Relaxed point defects in SnO2 (P42/mnm)

Each is one defect in a periodic cell, named by the atoms that it adds and removes. Nearby atoms may have rearranged, and its site needn't be the most stable one. Unless it was free, the lattice is the bulk crystal's, which may come from another functional.

O in place of one Sn atom (O49Sn23, charge -3, atomic moments summing to 0.9 μB), loosely relaxed in r2SCAN:
72
Lattice="9.5198 0 0 0 9.5198 0 0 0 9.6022" pbc="T T T"
O 7.992 3.356 0.011
Sn 9.502 4.739 0.016
O 1.486 6.129 0
O 0.882 1.669 0.43
O 3.767 0.9 1.586
Sn 7.128 2.341 1.598
O 5.628 3.792 1.604
O 0.939 3.876 1.645
O 3.781 5.636 1.6
O 8.588 5.667 1.615
Sn 2.334 7.149 1.601
Sn 7.173 7.186 1.559
O 5.653 8.611 1.602
Sn 2.37 2.393 1.681
O 1.003 8.555 1.725
O 8.447 0.915 1.752
Sn 9.514 9.493 3.126
O 1.45 1.472 3.245
O 6.097 1.506 3.223
O 3.32 3.31 3.236
O 8.001 3.361 3.21
Sn 4.767 4.784 3.2
Sn 9.49 4.769 3.219
O 1.485 6.143 3.241
O 6.214 6.222 3.172
O 3.375 7.983 3.225
O 8.051 8.022 3.22
Sn 4.731 9.505 3.193
O 3.795 0.879 4.796
O 8.589 0.907 4.791
Sn 7.147 2.348 4.788
Sn 2.368 2.367 4.8
O 0.886 3.799 4.804
O 5.693 3.851 4.793
O 3.847 5.688 4.807
O 8.595 5.691 4.818
Sn 2.349 7.147 4.81
Sn 7.13 7.128 4.799
O 0.911 8.593 4.809
O 5.697 8.598 4.781
O 1.467 1.456 6.355
O 6.138 1.489 6.358
O 3.314 3.314 6.364
O 7.989 3.368 6.374
Sn 9.506 4.73 6.407
Sn 4.784 4.767 6.399
O 1.502 6.103 6.378
O 6.22 6.216 6.426
O 3.366 7.996 6.389
O 8.03 8.044 6.378
Sn 4.771 9.489 6.38
Sn 9.493 9.514 6.473
O 0.924 8.455 7.848
O 8.547 0.993 7.875
Sn 2.394 2.368 7.92
O 3.874 0.934 7.954
Sn 7.149 2.334 7.999
O 0.905 3.77 8.012
O 5.641 3.783 7.998
O 3.789 5.623 7.996
O 8.609 5.649 7.997
Sn 2.344 7.127 8.002
Sn 7.187 7.171 8.039
O 5.672 8.59 7.984
O 1.659 0.875 9.162
O 6.125 1.489 9.599
O 3.229 3.224 9.601
Sn 4.729 4.728 9.6
O 6.162 6.165 9.6
O 3.36 7.988 9.588
O 8.025 8.018 9.6
Sn 4.741 9.501 9.583

O in place of one Sn atom (O49Sn23, charge +1, atomic moments summing to 0.8 μB), loosely relaxed in r2SCAN:
72
Lattice="9.5198 0 0 0 9.5198 0 0 0 9.6022" pbc="T T T"
O 6.169 1.506 0.015
O 3.318 3.322 0.003
O 8.097 3.276 0.004
Sn 0.015 4.784 0
Sn 4.725 4.821 0.006
O 1.361 1.53 0.063
O 3.833 0.924 1.6
Sn 2.394 2.403 1.613
Sn 7.088 2.471 1.605
O 0.916 3.86 1.605
O 5.682 3.913 1.588
O 3.834 5.72 1.614
O 8.588 5.737 1.572
Sn 2.374 7.193 1.596
Sn 7.126 7.166 1.634
O 0.951 8.624 1.591
O 5.719 8.627 1.596
O 8.311 0.813 1.763
Sn 4.754 0.013 3.204
O 1.439 1.492 3.2
O 6.222 1.475 3.199
O 3.316 3.307 3.212
O 8.062 3.335 3.203
Sn 4.754 4.77 3.215
Sn 9.519 4.791 3.201
O 1.454 6.233 3.194
O 6.205 6.226 3.202
O 3.349 8.048 3.217
O 8.106 8.046 3.19
Sn 0.078 9.487 3.164
O 3.83 0.945 4.807
O 8.612 0.885 4.793
Sn 2.361 2.392 4.814
Sn 7.183 2.37 4.812
O 5.701 3.816 4.81
O 0.925 3.852 4.799
O 3.821 5.654 4.808
O 8.578 5.665 4.815
Sn 2.4 7.123 4.799
Sn 7.144 7.145 4.778
O 0.965 8.582 4.781
O 5.714 8.631 4.797
O 6.182 6.202 6.342
Sn 4.755 0.013 6.396
O 1.394 1.49 6.416
O 6.242 1.46 6.43
O 3.294 3.282 6.429
Sn 4.737 4.734 6.395
Sn 0.017 4.758 6.409
O 1.468 6.208 6.407
O 8.087 8.03 6.371
O 3.318 8.065 6.39
Sn 0.043 9.463 6.363
O 8.126 3.224 6.46
Sn 7.086 7.106 7.906
O 1.072 8.682 7.906
O 3.828 0.923 8.005
Sn 2.361 2.348 8.031
Sn 7.076 2.425 8.04
O 0.932 3.838 8.023
O 5.702 3.912 8.024
O 3.859 5.713 7.988
O 8.581 5.695 8.003
Sn 2.397 7.144 8.008
O 5.681 8.599 7.982
O 8.413 0.629 8.073
O 8.877 9.387 9.188
O 8.029 8.265 9.429
Sn 4.758 0.001 9.598
O 1.466 6.23 9.596
O 6.267 6.296 9.598
O 3.361 8.036 9.6

Sn in place of one O atom (O47Sn25, charge +2), loosely relaxed in r2SCAN:
72
Lattice="9.5198 0 0 0 9.5198 0 0 0 9.6022" pbc="T T T"
Sn 4.753 0.019 -0.001
Sn 0.244 1.587 0.008
O 8.24 3.156 0.002
Sn 9.49 4.887 0.002
O 3.793 0.923 1.587
O 0.938 3.915 1.56
O 5.723 3.863 1.606
O 3.85 5.603 1.577
O 8.56 5.71 1.607
Sn 7.068 7.142 1.629
O 5.659 8.624 1.593
O 8.621 1.062 1.681
Sn 7.071 2.372 1.658
Sn 2.487 2.501 1.65
Sn 2.53 7.087 1.69
O 1.016 8.396 1.91
Sn 0.01 0.03 3.223
Sn 4.751 0.015 3.219
O 1.468 1.499 3.161
O 6.174 1.481 3.234
O 3.354 3.332 3.244
O 8.034 3.365 3.195
Sn 4.803 4.78 3.231
Sn 9.509 4.785 3.214
O 1.559 6.096 3.221
O 6.216 6.242 3.227
O 8.036 8.129 3.169
O 3.415 8.003 3.255
O 3.785 0.915 4.802
O 8.62 0.97 4.801
Sn 2.351 2.381 4.793
Sn 7.169 2.41 4.798
O 0.872 3.795 4.798
O 5.725 3.848 4.797
O 3.869 5.69 4.797
O 8.637 5.765 4.803
Sn 2.368 7.118 4.801
Sn 7.172 7.21 4.798
O 0.946 8.613 4.802
O 5.728 8.657 4.798
O 3.358 3.335 6.34
O 3.418 8 6.345
Sn 0.01 0.035 6.378
Sn 4.755 0.013 6.38
O 1.467 1.512 6.442
O 6.178 1.479 6.366
O 8.034 3.364 6.403
Sn 4.806 4.783 6.361
Sn 9.514 4.776 6.388
O 1.566 6.084 6.384
O 6.218 6.243 6.371
O 8.033 8.133 6.43
O 1.016 8.39 7.682
O 8.627 1.07 7.921
Sn 7.074 2.373 7.942
Sn 2.503 2.507 7.937
Sn 2.533 7.086 7.911
O 3.787 0.921 8.013
O 5.724 3.863 7.988
O 3.852 5.601 8.017
O 8.567 5.704 7.992
Sn 7.071 7.142 7.968
O 5.656 8.623 8.007
O 0.933 3.882 8.052
O 6.198 1.505 9.6
O 3.381 3.301 9.594
Sn 4.83 4.741 9.599
O 6.177 6.226 9.598
O 1.304 6.489 9.599
O 7.979 7.966 9.599
O 3.275 8.067 9.601
Sn 0.356 8.522 9.596

Sn in place of one O atom (O47Sn25, charge +4), loosely relaxed in r2SCAN:
72
Lattice="9.5198 0 0 0 9.5198 0 0 0 9.6022" pbc="T T T"
Sn 0.29 2.142 -0.001
O 8.71 0.947 1.429
O 0.891 3.787 1.449
O 3.845 0.902 1.589
Sn 7.036 2.332 1.64
O 5.666 3.812 1.612
O 3.835 5.61 1.59
Sn 2.494 7.115 1.64
O 5.666 8.59 1.606
Sn 2.614 2.475 1.709
O 8.553 5.704 1.654
Sn 7.036 7.104 1.651
O 1.065 8.63 1.67
O 1.467 1.519 3.134
O 8.1 3.241 3.147
O 8.084 8.119 3.141
Sn 0.034 0.032 3.207
O 6.234 1.397 3.225
Sn 9.507 4.736 3.21
Sn 4.808 4.791 3.239
O 1.467 6.16 3.16
O 3.328 8.032 3.234
Sn 4.759 9.483 3.23
O 3.35 3.361 3.292
O 6.231 6.227 3.255
O 3.814 0.915 4.801
O 8.656 0.964 4.799
Sn 2.357 2.357 4.798
Sn 7.17 2.375 4.799
O 0.902 3.802 4.798
O 5.75 3.836 4.799
O 3.847 5.694 4.799
O 8.61 5.688 4.799
Sn 2.349 7.093 4.799
Sn 7.222 7.202 4.799
O 0.948 8.611 4.8
O 5.722 8.592 4.799
O 3.351 3.361 6.304
O 6.232 6.227 6.344
Sn 0.033 0.034 6.392
O 6.238 1.394 6.373
Sn 9.508 4.734 6.389
Sn 4.808 4.792 6.359
O 1.468 6.157 6.439
O 3.328 8.032 6.364
Sn 4.76 9.482 6.369
O 1.462 1.525 6.464
O 8.1 3.241 6.451
O 8.085 8.119 6.457
Sn 2.616 2.475 7.887
O 8.555 5.704 7.945
Sn 7.037 7.104 7.948
O 1.064 8.629 7.928
O 3.847 0.902 8.009
Sn 7.037 2.333 7.958
O 5.667 3.813 7.985
O 3.835 5.611 8.009
Sn 2.494 7.115 7.958
O 5.667 8.589 7.994
O 8.713 0.95 8.169
O 0.889 3.782 8.152
O 6.21 1.451 9.6
O 3.341 3.267 9.599
O 8.125 3.286 9.601
Sn 4.802 4.75 9.6
Sn 9.45 5.065 9.601
O 6.218 6.17 9.6
O 1.331 6.49 9.6
O 7.944 7.917 9.601
O 3.338 8.033 9.6
Sn 0.069 8.882 9.601
Sn 4.777 9.481 9.601

Sn in place of one O atom (O47Sn25, charge +6), loosely relaxed in r2SCAN:
72
Lattice="9.5198 0 0 0 9.5198 0 0 0 9.6022" pbc="T T T"
O 6.251 1.402 -0.001
O 7.949 3.397 0
O 8.828 0.967 1.353
O 0.875 3.627 1.355
O 3.863 0.905 1.586
O 5.536 3.761 1.618
O 3.813 5.597 1.591
O 5.65 8.569 1.61
Sn 6.946 2.349 1.657
O 8.58 5.697 1.669
Sn 2.512 7.128 1.651
Sn 7.034 7.107 1.657
O 1.126 8.678 1.659
Sn 2.712 2.507 1.769
O 1.497 1.536 3.109
O 8.081 3.237 3.114
O 1.469 6.122 3.141
O 8.111 8.149 3.114
Sn 0.082 0.036 3.213
O 6.263 1.351 3.232
Sn 9.478 4.737 3.235
O 3.319 8.029 3.248
Sn 4.756 9.463 3.238
Sn 4.82 4.824 3.26
O 6.275 6.216 3.261
O 3.317 3.438 3.356
O 3.829 0.933 4.798
O 8.71 0.987 4.8
Sn 2.336 2.348 4.802
Sn 7.184 2.36 4.799
O 0.846 3.766 4.799
O 5.761 3.824 4.799
O 3.882 5.745 4.799
O 8.614 5.717 4.8
Sn 2.339 7.07 4.8
Sn 7.255 7.245 4.799
O 0.962 8.598 4.8
O 5.728 8.581 4.799
O 3.318 3.441 6.242
Sn 4.82 4.824 6.338
O 6.277 6.215 6.338
O 3.321 8.03 6.349
Sn 0.081 0.038 6.39
O 6.265 1.351 6.367
Sn 9.478 4.736 6.365
Sn 4.755 9.465 6.359
O 1.5 1.531 6.49
O 8.082 3.236 6.483
O 1.468 6.122 6.457
O 8.111 8.149 6.484
Sn 2.711 2.51 7.826
Sn 6.95 2.347 7.944
O 8.578 5.697 7.93
Sn 2.514 7.127 7.945
Sn 7.034 7.109 7.941
O 1.131 8.677 7.938
O 3.865 0.907 8.013
O 5.535 3.757 7.98
O 3.816 5.598 8.007
O 5.651 8.571 7.988
O 8.826 0.965 8.248
O 0.877 3.625 8.247
Sn 0.053 2.275 9.598
O 3.271 3.225 9.6
Sn 4.774 4.774 9.6
Sn 9.442 5.117 9.6
O 6.247 6.135 9.6
O 1.305 6.539 9.599
O 7.939 7.906 9.601
O 3.352 8.016 9.6
Sn 0.103 8.799 9.597
Sn 4.782 9.46 9.6

Sn in place of one O atom (O47Sn25, charge +3, atomic moments summing to 0.8 μB), loosely relaxed in r2SCAN:
72
Lattice="9.5198 0 0 0 9.5198 0 0 0 9.6022" pbc="T T T"
Sn 0.211 1.701 0.004
O 8.211 3.179 0
Sn 9.485 4.895 0
O 0.927 3.858 1.53
O 3.799 0.918 1.587
O 8.623 1.015 1.616
O 5.705 3.846 1.609
O 3.842 5.593 1.577
O 8.578 5.724 1.603
Sn 7.047 7.125 1.635
O 5.65 8.611 1.599
Sn 7.056 2.356 1.658
Sn 2.524 2.496 1.686
Sn 2.551 7.102 1.685
O 1.086 8.529 1.822
Sn 0.008 0.037 3.221
Sn 4.757 0.008 3.227
O 1.456 1.516 3.158
O 6.192 1.46 3.237
O 8.057 3.332 3.178
Sn 4.806 4.782 3.237
Sn 9.51 4.775 3.208
O 1.513 6.149 3.187
O 6.22 6.236 3.237
O 8.065 8.112 3.151
O 3.359 3.342 3.265
O 3.401 8.012 3.26
O 3.79 0.918 4.801
O 8.622 0.971 4.799
Sn 2.354 2.383 4.797
Sn 7.17 2.412 4.799
O 0.897 3.823 4.798
O 5.737 3.852 4.799
O 3.848 5.685 4.798
O 8.627 5.742 4.801
Sn 2.359 7.112 4.8
Sn 7.189 7.209 4.799
O 0.944 8.616 4.8
O 5.737 8.642 4.799
O 3.361 3.344 6.328
O 3.403 8.01 6.339
Sn 0.008 0.04 6.379
Sn 4.76 0.006 6.373
O 1.453 1.524 6.442
O 6.196 1.457 6.363
O 8.059 3.331 6.42
Sn 4.807 4.784 6.359
Sn 9.513 4.771 6.391
O 1.517 6.141 6.414
O 6.221 6.236 6.361
O 8.064 8.114 6.447
O 1.084 8.524 7.772
Sn 7.058 2.357 7.942
Sn 2.529 2.498 7.909
Sn 2.552 7.101 7.914
O 3.798 0.917 8.011
O 8.627 1.018 7.986
O 5.706 3.846 7.988
O 3.843 5.592 8.02
O 8.581 5.721 7.995
Sn 7.05 7.125 7.962
O 5.649 8.61 8
O 0.925 3.845 8.075
Sn 4.763 0.01 9.601
O 6.194 1.498 9.6
O 3.346 3.275 9.598
Sn 4.82 4.727 9.599
O 6.191 6.2 9.599
O 1.291 6.508 9.6
O 7.931 8.003 9.6
O 3.298 8.052 9.6
Sn 0.301 8.453 9.598

Sn in place of one O atom (O47Sn25, charge +5, atomic moments summing to 0.8 μB), loosely relaxed in r2SCAN:
72
Lattice="9.5198 0 0 0 9.5198 0 0 0 9.6022" pbc="T T T"
Sn 0.199 2.205 0
O 8.757 0.961 1.392
O 0.881 3.72 1.401
O 3.853 0.905 1.589
Sn 7.001 2.337 1.645
O 5.603 3.781 1.615
O 3.824 5.602 1.588
Sn 2.501 7.122 1.645
O 5.657 8.578 1.605
Sn 2.661 2.493 1.739
O 8.562 5.703 1.664
Sn 7.033 7.106 1.655
O 1.097 8.661 1.662
O 1.478 1.533 3.12
O 8.091 3.238 3.133
O 1.467 6.141 3.15
O 8.097 8.134 3.129
Sn 0.055 0.037 3.206
O 6.252 1.372 3.227
Sn 9.494 4.733 3.217
Sn 4.814 4.807 3.248
O 3.323 8.031 3.24
Sn 4.76 9.47 3.234
O 3.335 3.398 3.324
O 6.252 6.22 3.258
O 3.823 0.924 4.799
O 8.686 0.976 4.799
Sn 2.346 2.352 4.799
Sn 7.176 2.366 4.799
O 0.876 3.786 4.799
O 5.754 3.828 4.799
O 3.864 5.716 4.799
O 8.615 5.697 4.8
Sn 2.345 7.082 4.799
Sn 7.24 7.217 4.799
O 0.953 8.606 4.799
O 5.726 8.583 4.799
O 3.335 3.399 6.273
Sn 4.814 4.807 6.35
O 6.254 6.22 6.341
Sn 0.055 0.038 6.392
O 6.255 1.37 6.372
Sn 9.495 4.733 6.382
O 1.468 6.14 6.449
O 3.323 8.031 6.358
Sn 4.761 9.471 6.365
O 1.478 1.533 6.479
O 8.092 3.238 6.465
O 8.097 8.134 6.469
Sn 2.662 2.492 7.857
O 8.563 5.702 7.935
Sn 7.033 7.106 7.944
O 1.097 8.66 7.934
O 3.855 0.905 8.009
Sn 7.002 2.336 7.955
O 5.603 3.78 7.983
O 3.825 5.603 8.01
Sn 2.502 7.121 7.953
O 5.657 8.578 7.994
O 8.758 0.961 8.208
O 0.88 3.713 8.199
O 6.227 1.425 9.601
O 3.302 3.248 9.6
O 8.052 3.332 9.601
Sn 4.791 4.757 9.6
Sn 9.435 5.096 9.601
O 6.238 6.147 9.6
O 1.307 6.523 9.6
O 7.946 7.908 9.6
O 3.344 8.024 9.6
Sn 0.084 8.853 9.599
Sn 4.776 9.472 9.6
